Relaxed structures from a DFT study of these cases:
- the reaction O-H* + Ru(EtCp)2 → O-Ru(EtCp)* + EtCpH (Ru(EtCp)2 = bis(ethylcyclopentadienyl)ruthenium) at a full inhibitor layer of butanethiol (bound by BuSH + OH* → C4H9S* + H2O; 3.0 per nm²), less one molecule per cell, on hydroxylated monoclinic ZrO2(-111), with 4.5 bridging OH per nm²
- bis(ethylcyclopentadienyl)ruthenium adsorbed on a full inhibitor layer of butanethiol (bound by BuSH + OH* → C4H9S* + H2O; 3.0 per nm²), less one molecule per cell, on hydroxylated monoclinic ZrO2(-111), with 4.5 bridging OH per nm²
- the reaction [C4H9S]* + Ru(EtCp)2 → EtCp* + [C4H9S]Ru(EtCp)* (Ru(EtCp)2 = bis(ethylcyclopentadienyl)ruthenium) at a full inhibitor layer of butanethiol (bound by BuSH + OH* → C4H9S* + H2O; 3.0 per nm²), less one molecule per cell, on hydroxylated monoclinic ZrO2(-111), with 4.5 bridging OH per nm²
- the reaction [C4H9S]* + Ru(EtCp)2 → EtCp* + [C4H9S]Ru(EtCp) (Ru(EtCp)2 = bis(ethylcyclopentadienyl)ruthenium) at a full inhibitor layer of butanethiol (bound by BuSH + OH* → C4H9S* + H2O; 3.0 per nm²) on hydroxylated monoclinic ZrO2(-111), with 4.5 bridging OH per nm²
- the reaction O-H* + Ru(EtCp)2 → O-Ru(EtCp)* + EtCpH (Ru(EtCp)2 = bis(ethylcyclopentadienyl)ruthenium) at a full inhibitor layer of butanethiol (bound by BuSH + OH* → C4H9S* + H2O; 3.0 per nm²) on hydroxylated monoclinic ZrO2(-111), with 4.5 bridging OH per nm²
- bis(ethylcyclopentadienyl)ruthenium adsorbed on a full inhibitor layer of butanethiol (bound by BuSH + OH* → C4H9S* + H2O; 3.0 per nm²) on hydroxylated monoclinic ZrO2(-111), with 4.5 bridging OH per nm²

They can include metastable forms and reference structures, such as a clean host or a free molecule. Learned potentials proposed many of the starting structures, and made any amorphous part.

A slab (C16H44O74S4Zr36), relaxed in r2SCAN+rVV10 with the first 45 atoms held:
174
Lattice="11.9703 0 0 -4.9808 11.1149 0 0 0 30" pbc="T T F"
H 0.136 2.003 6.001
H 6.455 5.707 6.001
H 0.808 9.414 6
H 7.439 2.711 6.131
H 1.79 6.416 6.131
H -3.862 10.115 6.135
O -0.314 2.757 6.399
O 6.005 6.461 6.4
O 0.357 10.167 6.4
O 7.946 3.331 6.665
O 2.297 7.037 6.664
O -3.355 10.739 6.665
O 10.665 0.424 7.316
O 5.014 4.129 7.315
O -0.636 7.834 7.316
O 4.149 0.677 7.63
O 8.146 0.699 7.563
Zr 9.684 2.355 7.648
O -1.501 4.382 7.631
O 2.496 4.404 7.561
Zr 4.033 6.059 7.648
O -3.155 8.109 7.562
O 4.819 8.087 7.63
Zr -1.617 9.764 7.648
Zr 3.741 2.632 8.046
Zr -1.91 6.337 8.046
Zr 4.411 10.042 8.046
Zr 6.226 0.108 8.101
Zr 0.575 3.813 8.1
Zr 6.894 7.518 8.101
O 1.751 2.014 8.175
O 8.07 5.719 8.178
O 2.42 9.424 8.178
Zr 0.501 0.4 8.405
Zr 6.821 4.106 8.405
Zr 1.17 7.811 8.405
O 5.89 2.14 8.743
O 0.24 5.845 8.743
O 6.559 9.55 8.743
O -0.659 2.231 9.026
O 5.661 5.936 9.027
O 0.01 9.641 9.027
O 8.57 3.07 9.241
O 2.919 6.775 9.241
O -2.731 10.48 9.241
O 3.798 3.002 9.992
O -1.859 6.72 9.981
O 4.465 10.42 9.99
O 6.681 0.193 10.331
O 1.027 3.882 10.304
O 7.35 7.599 10.307
O 0.244 0.317 10.544
O 6.566 4.014 10.54
O 0.908 7.73 10.543
Zr -0.092 5.734 10.841
Zr 6.225 9.437 10.843
Zr 5.557 2.032 10.854
O -1.405 4.167 11.04
O 4.914 7.872 11.034
O 4.255 0.466 11.07
Zr 6.048 6.034 11.138
Zr -0.273 2.332 11.167
Zr 0.396 9.745 11.196
Zr 8.626 3.546 11.261
Zr 2.961 7.244 11.263
Zr -2.684 10.967 11.269
O 9.735 1.725 11.419
O 4.101 5.432 11.42
O -1.559 9.148 11.427
Zr 8.425 0.148 11.593
Zr 2.771 3.866 11.58
Zr -2.876 7.574 11.576
O 1.795 1.873 11.89
O 8.108 5.564 11.882
O 2.467 9.261 11.884
O 7.302 1.996 12.123
O 1.647 5.688 12.052
O -4.002 9.411 12.089
O -1.113 6.623 12.421
O 5.221 10.315 12.443
O 4.572 2.937 12.452
O 6.135 6.547 13.145
O -0.214 2.789 13.176
O 0.475 10.195 13.238
O 8.952 3.657 13.448
O 3.307 7.32 13.457
O -2.367 11.081 13.45
O 8.086 0.017 13.694
O 2.463 3.765 13.681
O -3.217 7.457 13.669
Zr 7.861 5.486 14.033
Zr 2.222 9.135 14.045
Zr 1.502 1.784 14.05
Zr 7.754 2.06 14.314
O 0.927 7.567 14.303
Zr -3.55 9.48 14.326
O 0.256 0.174 14.379
Zr 4.58 3.303 14.398
O 6.595 3.888 14.411
Zr 2.076 5.738 14.371
Zr -1.075 6.994 14.366
Zr 5.248 10.67 14.388
O 5.808 1.478 14.743
O 0.107 5.168 14.667
Zr 5.068 7.281 14.68
O 6.488 8.874 14.718
O 9.789 1.523 14.786
Zr -1.305 3.617 14.761
O -1.487 8.968 14.751
Zr -0.656 11.042 14.776
O 4.195 5.3 14.87
O 3.315 1.801 15.111
O -2.344 5.503 15.112
O 4.018 9.128 15.119
O 0.374 2.641 15.733
O 6.681 6.327 15.732
H 6.377 5.574 16.251
H 0.099 1.977 16.374
S 1.055 9.821 16.355
H 7.616 0.537 16.622
S 8.87 2.973 16.686
S -2.559 10.281 16.66
S 2.471 6.12 16.829
H 0.368 7.303 16.914
H 8.219 5.252 17.046
H 11.544 0.185 17.114
H 1.786 1.409 17.309
H 5.864 2.259 17.267
C 2.159 10.929 17.289
H 4.592 1.061 17.435
C 0.894 6.622 17.595
C 1.637 0.412 17.733
C 8.189 4.354 17.659
H 0.29 5.716 17.717
H 2.949 10.284 17.679
H 7.145 4.118 17.901
C 0.175 0.115 18.036
C 5.397 1.569 17.98
H 7.357 6.962 18.299
C 6.436 0.549 18.422
H 7.075 10.187 18.359
H -2.914 7.345 18.521
H 9.485 0.787 18.592
H 2.205 0.386 18.668
H -1.969 4.891 18.651
H -0.371 2.078 18.755
H 4.052 3.066 18.801
H 1.756 8.187 18.772
H -0.716 8.467 18.829
C 8.98 4.609 18.933
C 1.097 7.325 18.927
H 7.208 1.062 19.009
C 8.15 7.032 19.045
C -0.407 1.038 19.102
C 4.796 2.344 19.144
H 0.985 10.931 19.089
C 10.133 0.667 19.461
H 9.059 3.685 19.514
C -0.219 7.79 19.535
H 1.619 6.652 19.617
H 5.568 2.892 19.691
H -0.884 6.927 19.655
H 7.879 7.832 19.739
C 8.359 5.715 19.789
H 5.088 10.744 19.8
H 4.308 1.671 19.854
H 0.231 0.99 19.992
H 7.4 5.365 20.188
H 9.74 1.304 20.256
H 9.005 5.882 20.657
H 0.612 9.353 20.789
C -0.039 8.479 20.88
H -0.993 8.816 21.289
H 0.419 7.807 21.609

A slab (C30H62O74RuS4Zr36), relaxed in r2SCAN+rVV10 with the first 45 atoms held:
207
Lattice="11.9703 0 0 -4.9808 11.1149 0 0 0 32.5" pbc="T T F"
H 0.136 2.003 6.001
H 6.455 5.707 6.001
H 0.808 9.414 6
H 7.439 2.711 6.131
H 1.79 6.416 6.131
H -3.862 10.115 6.135
O -0.314 2.757 6.399
O 6.005 6.461 6.4
O 0.357 10.167 6.4
O 7.946 3.331 6.665
O 2.297 7.037 6.664
O -3.355 10.739 6.665
O 10.665 0.424 7.316
O 5.014 4.129 7.315
O -0.636 7.834 7.316
O 4.149 0.677 7.63
O 8.146 0.699 7.563
Zr 9.684 2.355 7.648
O -1.501 4.382 7.631
O 2.496 4.404 7.561
Zr 4.033 6.059 7.648
O -3.155 8.109 7.562
O 4.819 8.087 7.63
Zr -1.617 9.764 7.648
Zr 3.741 2.632 8.046
Zr -1.91 6.337 8.046
Zr 4.411 10.042 8.046
Zr 6.226 0.108 8.101
Zr 0.575 3.813 8.1
Zr 6.894 7.518 8.101
O 1.751 2.014 8.175
O 8.07 5.719 8.178
O 2.42 9.424 8.178
Zr 0.501 0.4 8.405
Zr 6.821 4.106 8.405
Zr 1.17 7.811 8.405
O 5.89 2.14 8.743
O 0.24 5.845 8.743
O 6.559 9.55 8.743
O -0.659 2.231 9.026
O 5.661 5.936 9.027
O 0.01 9.641 9.027
O 8.57 3.07 9.241
O 2.919 6.775 9.241
O -2.731 10.48 9.241
O 3.797 2.984 9.984
O -1.862 6.701 9.998
O 4.476 10.407 9.981
O 6.676 0.191 10.317
O 1.022 3.91 10.319
O 7.356 7.598 10.322
O 0.234 0.304 10.542
O 6.565 4.016 10.543
O 0.908 7.718 10.542
Zr 5.549 2.026 10.835
Zr -0.11 5.751 10.849
Zr 6.242 9.433 10.849
O 4.924 7.872 11.037
O 4.255 0.457 11.079
O -1.405 4.176 11.056
Zr -0.281 2.327 11.175
Zr 6.054 6.031 11.176
Zr 0.385 9.732 11.193
Zr 8.624 3.586 11.28
Zr 2.986 7.261 11.253
Zr -2.688 10.952 11.266
O 9.724 1.735 11.427
O 4.082 5.431 11.405
O -1.569 9.134 11.414
Zr 8.436 0.135 11.544
Zr 2.772 3.851 11.556
Zr -2.884 7.548 11.619
O 1.788 1.858 11.849
O 8.099 5.573 11.907
O 2.466 9.261 11.855
O 7.297 1.996 12.095
O 1.647 5.712 12.112
O -4.003 9.4 12.114
O 4.571 2.94 12.425
O 5.226 10.323 12.431
O -1.084 6.643 12.465
O -0.244 2.742 13.182
O 6.076 6.481 13.185
O 0.459 10.13 13.234
O -2.377 11.074 13.443
O 8.922 3.654 13.49
O 3.299 7.354 13.452
O 8.074 0.006 13.621
O 2.409 3.728 13.615
O -3.23 7.458 13.706
Zr 1.498 1.773 14.031
Zr 2.231 9.139 14.03
Zr 7.715 2.018 14.168
Zr 7.752 5.517 14.182
Zr 2.073 5.744 14.215
Zr -3.576 9.484 14.336
O 0.23 0.178 14.361
Zr 4.565 3.292 14.372
Zr -1.088 6.992 14.43
Zr 5.229 10.708 14.379
O 6.588 3.811 14.46
O 0.964 7.567 14.472
O 5.773 1.446 14.669
O 0.138 5.181 14.695
Zr -1.304 3.62 14.798
O 4.033 5.245 14.787
Zr 5.074 7.279 14.828
O 6.473 8.909 14.762
O -1.51 8.969 14.784
Zr -0.674 11.032 14.764
O 9.643 1.55 14.871
O 3.321 1.808 15.098
O 4.014 9.199 15.114
O -2.349 5.494 15.151
O 0.496 2.665 15.667
O 6.602 6.252 15.72
S 1.172 9.995 16.342
H 0.208 2.219 16.472
H 6.989 1.113 16.566
S -2.511 10.387 16.669
H 0.012 7.401 16.817
H 3.283 11.019 16.85
H 7.036 3.249 16.953
H 4.267 3.274 16.971
S 3.56 6.657 16.998
C 7.226 0.168 17.064
H 1.945 1.568 17.237
S 9.816 3.027 17.172
H 0.058 4.94 17.211
H -1.724 7.168 17.22
H 6.029 8.473 17.219
H 8.109 6.945 17.293
H 11.722 0.365 17.608
C -0.736 7.415 17.621
C 4.958 3.731 17.67
C 6.375 3.65 17.703
Ru 5.752 5.773 17.698
C 1.897 0.612 17.765
H 9.487 5.289 17.856
H 2.077 8.24 17.94
H -0.788 8.449 17.96
C 7.46 7.077 18.149
C 6.304 7.898 18.098
H 3.735 8.787 18.108
C -1.82 4.495 18.201
C -0.378 4.993 18.213
C 3.08 7.92 18.223
C 0.535 0.343 18.381
H 5.068 1.225 18.358
C 7.021 0.344 18.562
H 2.648 0.657 18.561
C -0.315 6.436 18.705
H 0.233 4.343 18.846
H -4.454 10.444 18.791
H 0.061 10.656 18.822
H 7.583 1.241 18.853
C 6.824 4.265 18.895
C 4.546 4.408 18.87
C 5.567 0.487 18.994
H 0.128 2.343 19.036
H 0.7 6.678 19.021
H 3.521 4.609 19.139
H 2.494 10.62 19.094
H 9.864 4.247 19.229
H 7.854 4.344 19.196
H -2.949 7.755 19.413
C 6.105 8.463 19.438
H 10.032 0.978 19.462
C 0.191 1.345 19.477
C 8.066 7.223 19.531
H -0.949 6.551 19.592
C 3.096 7.393 19.648
C 5.691 4.725 19.654
H 2.487 6.485 19.708
H 5.294 9.131 19.701
H 4.113 7.095 19.913
H 8.307 6.294 20.058
C 10.851 1.026 20.184
H 1.012 1.376 20.205
C 7.087 8.089 20.277
H 1.562 8.717 20.384
C 5.446 0.9 20.454
H 5.933 1.865 20.624
H 3.192 9.31 20.626
H 10.91 0.066 20.702
C 2.576 8.405 20.663
H 4.402 0.992 20.763
H 10.599 1.789 20.924
H 5.926 0.167 21.11
C 5.71 5.225 21.065
H 5.675 6.319 21.083
H -3.483 10.251 21.283
H 3.602 4.975 21.525
H 6.672 4.951 21.509
H -2.535 8.799 21.605
C 7.28 8.492 21.699
H 4.592 3.569 21.921
C 4.572 4.66 21.912
C -3.433 9.348 21.895
H 6.399 9.045 22.042
C 2.58 7.853 22.081
H 1.95 6.963 22.158
H 7.358 7.602 22.336
H 3.592 7.567 22.382
H 2.211 8.586 22.8
H 4.645 5.013 22.942
H -3.321 9.646 22.939

A slab (C23H52O74RuS4Zr36), relaxed in r2SCAN+rVV10 with the first 45 atoms held:
190
Lattice="11.9703 0 0 -4.9808 11.1149 0 0 0 32.5" pbc="T T F"
H 0.136 2.003 6.001
H 6.455 5.707 6.001
H 0.808 9.414 6
H 7.439 2.711 6.131
H 1.79 6.416 6.131
H -3.862 10.115 6.135
O -0.314 2.757 6.399
O 6.005 6.461 6.4
O 0.357 10.167 6.4
O 7.946 3.331 6.665
O 2.297 7.037 6.664
O -3.355 10.739 6.665
O 10.665 0.424 7.316
O 5.014 4.129 7.315
O -0.636 7.834 7.316
O 4.149 0.677 7.63
O 8.146 0.699 7.563
Zr 9.684 2.355 7.648
O -1.501 4.382 7.631
O 2.496 4.404 7.561
Zr 4.033 6.059 7.648
O -3.155 8.109 7.562
O 4.819 8.087 7.63
Zr -1.617 9.764 7.648
Zr 3.741 2.632 8.046
Zr -1.91 6.337 8.046
Zr 4.411 10.042 8.046
Zr 6.226 0.108 8.101
Zr 0.575 3.813 8.1
Zr 6.894 7.518 8.101
O 1.751 2.014 8.175
O 8.07 5.719 8.178
O 2.42 9.424 8.178
Zr 0.501 0.4 8.405
Zr 6.821 4.106 8.405
Zr 1.17 7.811 8.405
O 5.89 2.14 8.743
O 0.24 5.845 8.743
O 6.559 9.55 8.743
O -0.659 2.231 9.026
O 5.661 5.936 9.027
O 0.01 9.641 9.027
O 8.57 3.07 9.241
O 2.919 6.775 9.241
O -2.731 10.48 9.241
O 3.795 2.997 9.988
O -1.861 6.704 9.996
O 4.479 10.416 9.977
O 6.674 0.19 10.316
O 1.029 3.912 10.322
O 7.355 7.596 10.315
O 0.24 0.311 10.543
O 6.563 4.018 10.542
O 0.908 7.715 10.545
Zr 5.542 2.033 10.844
Zr -0.102 5.747 10.85
Zr 6.24 9.432 10.844
O -1.405 4.177 11.042
O 4.919 7.873 11.023
O 4.251 0.457 11.068
Zr -0.277 2.334 11.171
Zr 6.054 6.033 11.173
Zr 0.387 9.732 11.184
Zr 8.623 3.59 11.279
Zr 2.984 7.255 11.258
Zr -2.687 10.955 11.263
O 9.732 1.738 11.43
O 4.086 5.431 11.422
O -1.568 9.134 11.418
Zr 8.436 0.143 11.537
Zr 2.78 3.852 11.58
Zr -2.887 7.547 11.61
O 1.793 1.869 11.866
O 8.089 5.577 11.91
O 2.473 9.258 11.853
O 7.304 1.998 12.085
O 1.644 5.706 12.13
O -4.006 9.398 12.101
O 4.56 2.923 12.441
O 5.228 10.321 12.425
O -1.1 6.626 12.459
O -0.222 2.776 13.178
O 6.078 6.532 13.177
O 0.471 10.151 13.215
O -2.383 11.072 13.432
O 8.939 3.655 13.474
O 3.316 7.343 13.461
O 8.074 0.018 13.61
O 2.449 3.759 13.665
O -3.235 7.462 13.706
Zr 1.497 1.781 14.035
Zr 2.243 9.148 14.018
Zr 7.724 2.03 14.161
Zr 7.731 5.526 14.183
O 6.584 3.809 14.345
Zr 2.051 5.772 14.262
Zr -3.573 9.481 14.325
O 0.241 0.188 14.357
Zr 4.565 3.261 14.421
Zr -1.097 6.997 14.414
O 0.941 7.584 14.382
Zr 5.236 10.729 14.365
O 5.784 1.428 14.651
O 0.144 5.202 14.727
O -1.492 8.976 14.748
Zr -0.678 11.013 14.729
O 9.673 1.554 14.832
Zr -1.314 3.631 14.778
Zr 5.092 7.33 14.819
O 6.479 8.92 14.78
O 4.076 5.239 14.913
O 3.311 1.768 15.108
O -2.354 5.495 15.126
O 4.016 9.245 15.104
O 0.47 2.668 15.681
O 6.525 6.191 15.72
S 1.126 9.963 16.321
H 0.165 2.182 16.455
H 7.035 1.049 16.584
S -2.557 10.289 16.644
H 5.337 2.171 16.661
S 3.259 6.801 16.812
Ru 4.945 5.078 16.932
H 0.019 7.184 16.935
H 3.228 10.903 16.968
C 7.172 0.102 17.111
S 9.645 3.024 17.079
H -1.765 7.204 17.177
H 11.515 0.175 17.272
H 1.709 1.381 17.312
C 5.244 3.001 17.344
H -0.113 4.79 17.484
H 7.363 3.641 17.575
H 9.276 5.332 17.572
C -0.791 7.343 17.66
C 1.641 0.384 17.752
H 3.03 3.08 17.783
C 6.33 3.746 17.879
C 4.025 3.458 17.965
H -0.746 8.39 17.954
H 2.132 8.523 17.952
H 3.875 8.794 18.011
C 0.216 0.012 18.13
C 9.798 4.528 18.097
C 3.092 8.043 18.146
H 4.768 0.73 18.294
H 7.163 10.053 18.347
C -0.726 4.925 18.383
C 6.872 0.305 18.598
H 2.264 0.396 18.652
C 5.817 4.687 18.839
C -0.62 6.382 18.828
H 9.585 0.534 18.895
H 7.27 1.29 18.867
C 4.397 4.472 18.894
C 5.407 0.217 19.017
H 9.276 4.349 19.04
H 0.103 10.286 18.993
H -0.299 1.867 19.088
H -0.311 4.253 19.141
H 7.497 5.94 19.139
H 2.462 10.695 19.183
C -0.296 0.799 19.33
H 0.354 6.557 19.294
H 3.709 5.02 19.512
C 3.11 7.456 19.545
H -1.372 6.592 19.598
H 2.449 6.584 19.571
C 10.273 0.367 19.725
C 6.64 5.575 19.711
H 4.114 7.098 19.787
H 6.062 6.457 20
H 5.273 10.418 19.981
H 0.397 0.662 20.167
C 5.189 0.807 20.403
H 5.435 1.872 20.409
H 1.644 8.795 20.374
H 9.895 0.927 20.584
C 2.65 8.436 20.62
H 3.3 9.316 20.626
H 4.152 0.699 20.728
H 7.683 3.944 20.7
C 7.117 4.84 20.966
H 5.825 0.314 21.144
H 6.268 4.522 21.575
H 7.756 5.478 21.578
H 1.98 6.927 22.026
C 2.646 7.793 22.001
H 3.647 7.448 22.274
H 2.313 8.492 22.769

A slab (C16H44O74S4Zr36), relaxed in r2SCAN+rVV10 with the first 45 atoms held:
174
Lattice="11.9703 0 0 -4.9808 11.1149 0 0 0 30" pbc="T T F"
H 0.136 2.003 6.001
H 6.455 5.707 6.001
H 0.808 9.414 6
H 7.439 2.711 6.131
H 1.79 6.416 6.131
H -3.862 10.115 6.135
O -0.314 2.757 6.399
O 6.005 6.461 6.4
O 0.357 10.167 6.4
O 7.946 3.331 6.665
O 2.297 7.037 6.664
O -3.355 10.739 6.665
O 10.665 0.424 7.316
O 5.014 4.129 7.315
O -0.636 7.834 7.316
O 4.149 0.677 7.63
O 8.146 0.699 7.563
Zr 9.684 2.355 7.648
O -1.501 4.382 7.631
O 2.496 4.404 7.561
Zr 4.033 6.059 7.648
O -3.155 8.109 7.562
O 4.819 8.087 7.63
Zr -1.617 9.764 7.648
Zr 3.741 2.632 8.046
Zr -1.91 6.337 8.046
Zr 4.411 10.042 8.046
Zr 6.226 0.108 8.101
Zr 0.575 3.813 8.1
Zr 6.894 7.518 8.101
O 1.751 2.014 8.175
O 8.07 5.719 8.178
O 2.42 9.424 8.178
Zr 0.501 0.4 8.405
Zr 6.821 4.106 8.405
Zr 1.17 7.811 8.405
O 5.89 2.14 8.743
O 0.24 5.845 8.743
O 6.559 9.55 8.743
O -0.659 2.231 9.026
O 5.661 5.936 9.027
O 0.01 9.641 9.027
O 8.57 3.07 9.241
O 2.919 6.775 9.241
O -2.731 10.48 9.241
O 3.803 3.003 9.992
O -1.861 6.721 9.977
O 4.461 10.415 9.993
O 6.683 0.191 10.332
O 1.027 3.881 10.305
O 7.346 7.596 10.303
O 0.243 0.318 10.543
O 6.566 4.012 10.541
O 0.911 7.734 10.541
Zr -0.093 5.736 10.842
Zr 6.222 9.438 10.845
Zr 5.559 2.032 10.86
O 4.918 7.87 11.044
O 4.254 0.467 11.061
O -1.402 4.167 11.05
Zr 6.051 6.028 11.134
Zr -0.273 2.329 11.168
Zr 0.395 9.747 11.192
Zr 8.627 3.543 11.264
Zr 2.963 7.246 11.263
Zr -2.684 10.969 11.265
O 9.732 1.72 11.407
O 4.104 5.431 11.42
O -1.558 9.154 11.427
Zr 8.427 0.148 11.599
Zr 2.776 3.864 11.574
Zr -2.876 7.576 11.569
O 1.798 1.875 11.888
O 8.111 5.564 11.88
O 2.461 9.262 11.893
O 1.651 5.691 12.045
O 7.303 1.989 12.125
O -4.003 9.41 12.073
O -1.113 6.648 12.404
O 4.569 2.93 12.463
O 5.219 10.313 12.455
O -0.236 2.735 13.184
O 6.125 6.518 13.153
O 0.48 10.228 13.239
O 8.964 3.65 13.445
O -2.357 11.08 13.448
O 3.309 7.32 13.458
O 8.09 0.015 13.713
O 2.471 3.774 13.673
O -3.212 7.457 13.667
Zr 1.502 1.781 14.046
Zr 7.87 5.468 14.037
Zr 2.224 9.138 14.047
Zr 7.747 2.06 14.325
O 6.579 3.893 14.348
Zr 2.058 5.739 14.345
O 0.93 7.571 14.294
Zr -3.542 9.48 14.314
O 0.253 0.181 14.366
Zr 4.575 3.323 14.413
Zr -1.083 6.997 14.356
Zr 5.251 10.672 14.405
O 0.071 5.167 14.534
Zr 5.086 7.266 14.677
O 6.483 8.885 14.73
O 5.806 1.49 14.779
O 9.796 1.527 14.801
Zr -1.304 3.6 14.766
O -1.474 8.986 14.753
Zr -0.655 11.042 14.771
O 4.152 5.331 14.938
O 3.315 1.805 15.111
O -2.343 5.506 15.122
O 4.012 9.098 15.137
O 0.457 2.732 15.723
O 6.743 6.351 15.722
H 0.998 3.347 16.246
H 7.264 6.931 16.288
S 1.006 9.772 16.366
H 7.55 0.496 16.671
S 8.797 2.983 16.665
H 0.079 7.152 16.666
S -2.77 10.2 16.678
H 0.551 0.838 16.865
S 2.057 5.808 16.886
H -0.32 5.494 17.197
H 8.495 5.266 17.301
C 0.371 6.332 17.342
C 2.133 10.845 17.317
H 6.967 4.391 17.353
H 6.541 9.621 17.39
H 4.611 0.97 17.532
H 5.869 2.198 17.504
C 0.975 0.105 17.552
C 8.025 4.332 17.618
H 2.944 10.19 17.641
H 10.158 0.524 17.703
C 5.396 1.438 18.138
C 6.856 10.354 18.143
H 1.505 0.654 18.333
H -1.533 7.974 18.309
C 6.439 0.393 18.508
C 10.62 0.055 18.582
C 0.253 6.867 18.759
H 0.913 7.735 18.864
H -1.824 6.375 18.98
H 7.251 9.774 18.985
H 4.893 10.486 18.999
H 7.228 0.867 19.107
H 4.017 2.843 19.056
C 8.2 4.146 19.115
C -1.186 7.263 19.068
H 1.001 10.738 19.141
H -0.391 1.915 19.168
C 4.752 2.092 19.352
H 7.803 3.171 19.419
H 9.269 4.13 19.358
H 0.604 6.11 19.468
H 7.847 6.226 19.534
C 10.935 1.146 19.598
H 6.427 5.212 19.699
H 10.021 1.639 19.933
C 7.503 5.252 19.902
H 4.241 1.348 19.969
H 5.498 2.585 19.981
C -1.351 7.88 20.449
H 11.439 0.734 20.476
H -0.766 8.799 20.535
H -2.394 8.131 20.653
H -1.012 7.198 21.233
C 7.758 5.151 21.399
H 8.826 5.23 21.617
H 7.41 4.193 21.792
H 7.246 5.942 21.948

A slab (C16H44O74S4Zr36), relaxed in r2SCAN+rVV10 with the first 45 atoms held:
174
Lattice="11.9703 0 0 -4.9808 11.1149 0 0 0 30" pbc="T T F"
H 0.136 2.003 6.001
H 6.455 5.707 6.001
H 0.808 9.414 6
H 7.439 2.711 6.131
H 1.79 6.416 6.131
H -3.862 10.115 6.135
O -0.314 2.757 6.399
O 6.005 6.461 6.4
O 0.357 10.167 6.4
O 7.946 3.331 6.665
O 2.297 7.037 6.664
O -3.355 10.739 6.665
O 10.665 0.424 7.316
O 5.014 4.129 7.315
O -0.636 7.834 7.316
O 4.149 0.677 7.63
O 8.146 0.699 7.563
Zr 9.684 2.355 7.648
O -1.501 4.382 7.631
O 2.496 4.404 7.561
Zr 4.033 6.059 7.648
O -3.155 8.109 7.562
O 4.819 8.087 7.63
Zr -1.617 9.764 7.648
Zr 3.741 2.632 8.046
Zr -1.91 6.337 8.046
Zr 4.411 10.042 8.046
Zr 6.226 0.108 8.101
Zr 0.575 3.813 8.1
Zr 6.894 7.518 8.101
O 1.751 2.014 8.175
O 8.07 5.719 8.178
O 2.42 9.424 8.178
Zr 0.501 0.4 8.405
Zr 6.821 4.106 8.405
Zr 1.17 7.811 8.405
O 5.89 2.14 8.743
O 0.24 5.845 8.743
O 6.559 9.55 8.743
O -0.659 2.231 9.026
O 5.661 5.936 9.027
O 0.01 9.641 9.027
O 8.57 3.07 9.241
O 2.919 6.775 9.241
O -2.731 10.48 9.241
O 3.802 3.005 9.992
O -1.859 6.717 9.981
O 4.462 10.417 9.991
O 6.682 0.19 10.332
O 1.027 3.887 10.304
O 7.347 7.597 10.303
O 0.242 0.315 10.545
O 6.566 4.012 10.54
O 0.911 7.732 10.541
Zr -0.091 5.736 10.844
Zr 6.221 9.437 10.846
Zr 5.556 2.033 10.859
O -1.403 4.17 11.049
O 4.914 7.87 11.039
O 4.256 0.467 11.068
Zr 6.053 6.028 11.128
Zr -0.273 2.329 11.165
Zr 0.394 9.745 11.194
Zr 8.627 3.544 11.263
Zr 2.961 7.244 11.268
Zr -2.685 10.968 11.266
O 9.731 1.72 11.41
O 4.104 5.433 11.424
O -1.56 9.152 11.416
Zr 8.425 0.146 11.597
Zr 2.773 3.869 11.577
Zr -2.875 7.575 11.572
O 1.799 1.879 11.881
O 8.115 5.563 11.876
O 2.462 9.258 11.894
O 7.298 1.99 12.125
O 1.645 5.692 12.061
O -4.001 9.405 12.08
O -1.095 6.661 12.417
O 4.572 2.938 12.464
O 5.205 10.301 12.45
O 6.144 6.542 13.134
O -0.232 2.756 13.17
O 0.469 10.187 13.246
O 8.949 3.656 13.446
O -2.356 11.075 13.436
O 3.29 7.314 13.469
O 8.081 0.015 13.709
O 2.474 3.779 13.672
O -3.216 7.448 13.665
Zr 1.495 1.776 14.039
Zr 7.875 5.476 14.038
Zr 2.223 9.141 14.053
O 0.243 0.175 14.303
Zr 7.735 2.059 14.32
Zr -3.555 9.48 14.312
Zr 4.563 3.323 14.414
O 6.575 3.899 14.382
Zr 2.047 5.723 14.389
Zr -1.083 6.993 14.368
O 0.945 7.564 14.434
Zr 5.247 10.671 14.399
O 0.072 5.163 14.56
Zr 5.092 7.276 14.649
O 6.486 8.882 14.705
O 5.788 1.503 14.785
O 9.796 1.529 14.764
Zr -1.304 3.585 14.763
O -1.5 8.971 14.753
Zr -0.675 11.037 14.779
O 4.159 5.351 14.951
O 3.307 1.806 15.103
O -2.337 5.495 15.128
O 4.015 9.098 15.134
O 0.443 2.689 15.705
O 6.715 6.343 15.719
H 1.023 3.332 16.169
H 6.46 5.628 16.312
S 1.046 9.825 16.354
S 8.804 2.922 16.647
S -2.642 10.312 16.635
H 11.522 0.405 16.758
S 2.128 5.255 16.915
H 6.764 0.917 17.01
H -0.29 5.05 17.076
H 1.708 1.418 17.341
H 8.287 5.192 17.271
H 0.205 7.494 17.38
H 2.955 10.783 17.449
C 1.889 11.031 17.428
C 1.47 0.41 17.686
H 6.971 4.067 17.698
C 8.06 4.212 17.697
C 0.506 5.393 17.749
C -0.036 0.207 17.755
H 6.735 10.278 18.01
C 0.204 6.802 18.229
H -1.94 6.658 18.292
H -0.501 2.181 18.46
H 10.168 1.039 18.632
H 0.529 4.699 18.595
H 1.916 0.283 18.676
C 11.25 1.146 18.747
H 0.194 11.091 18.741
H -1.331 9.047 18.808
C 1.281 10.971 18.822
H 1.024 7.141 18.872
C -1.119 6.901 18.978
C 8.594 4.127 19.12
H 9.676 4.297 19.101
H 6.628 1.911 19.302
H 1.445 9.977 19.25
H 8.452 3.115 19.507
C -1.348 8.279 19.584
C 6.822 0.928 19.746
H 8.077 6.145 19.664
H 7.912 0.829 19.804
H -1.144 6.143 19.768
H 6.839 4.961 20.035
C 7.922 5.131 20.049
H -2.314 8.336 20.091
C -0.335 0.911 20.202
H -0.571 8.516 20.315
H 0.715 1.138 20.392
H 6.483 10.986 20.492
H 11.042 1.544 20.866
C 6.216 0.866 21.141
H 5.131 0.985 21.099
C 8.436 5.033 21.478
H 9.511 5.227 21.523
H 1.443 11.021 21.617
H 6.614 1.652 21.786
H 8.266 4.033 21.885
H 7.941 5.75 22.134
